Relaxed point defects in Y3GaO6 (Cmc21)

Each is one defect in a periodic cell, named by the atoms that it adds and removes. Nearby atoms may have rearranged, and its site needn't be the most stable one. Unless it was free, the lattice is the bulk crystal's, which may come from another functional.

One O vacancy (Ga8O47Y24), loosely relaxed in r2SCAN:
79
Lattice="-8.8453 0 5.403 -8.8453 0 -5.403 0 -11.0953 0" pbc="T T T"
Ga -8.836 -3.39 -4.989
O -8.833 -5.091 -4.199
O -8.854 -7.914 -4.114
O -10.25 -2.628 -4.027
O -7.452 -2.582 -4.02
O -10.237 -10.917 -3.92
Y -8.886 -1.17 -2.683
Y -11.555 -9.927 -2.455
Y -10.549 -4.387 -2.459
Y -7.133 -4.376 -2.461
Y -6.13 -9.922 -2.43
Ga -8.837 -7.702 -2.285
Ga -13.264 -2.142 -2.286
Ga -4.435 -2.136 -2.28
O -8.843 -5.994 -1.503
O -13.268 -0.441 -1.494
O -4.43 -0.433 -1.486
O -13.269 -8.712 -1.402
O -4.405 -8.697 -1.402
O -8.841 -3.178 -1.397
O -10.236 -8.483 -1.317
O -7.444 -8.478 -1.306
O -14.662 -2.941 -1.333
O -11.866 -2.931 -1.325
O -5.826 -2.927 -1.31
O -3.029 -2.918 -1.319
O -7.429 -0.175 -1.262
O -14.687 -5.737 -1.229
O -11.847 -5.737 -1.231
O -5.845 -5.725 -1.229
O -3.008 -5.717 -1.227
O -10.273 -0.177 -1.213
Y -8.847 -9.962 0
Y -0.022 -9.935 -0.01
Y -13.264 -4.417 -0.011
Y -4.425 -4.409 -0.004
Y -15.981 -6.714 0.249
Y -10.557 -6.725 0.243
Y -7.136 -6.717 0.243
Y -1.715 -6.713 0.24
Y -6.136 -1.168 0.245
Y -2.711 -1.167 0.247
Y -14.944 -1.181 0.251
Y -11.551 -1.178 0.251
Ga -13.282 -8.962 0.424
Ga -4.42 -8.957 0.421
Ga -8.836 -3.413 0.426
O -13.267 -10.668 1.211
O -4.412 -10.657 1.213
O -8.84 -5.117 1.201
O -8.847 -7.938 1.295
O -13.256 -2.402 1.299
O -4.427 -2.381 1.291
O -14.666 -8.161 1.394
O -11.875 -8.175 1.378
O -5.818 -8.173 1.387
O -3.022 -8.169 1.385
O -10.231 -2.619 1.387
O -7.445 -2.618 1.387
O -10.257 -10.918 1.484
O -7.422 -10.919 1.488
O -14.683 -5.359 1.472
O -11.845 -5.371 1.472
O -5.842 -5.367 1.474
O -3.004 -5.364 1.474
Y -13.267 -6.684 2.697
Y -4.424 -6.685 2.692
Y -8.84 -1.132 2.714
Y -11.562 -9.92 2.948
Y -10.561 -4.37 2.944
Y -7.138 -4.385 2.946
Y -6.136 -9.922 2.962
Ga -8.847 -7.679 3.118
O -8.85 -5.978 3.904
O -8.846 -3.155 3.993
O -10.249 -8.463 4.078
O -7.451 -8.466 4.079
O -10.269 -0.176 4.181
O -7.431 -0.167 4.243
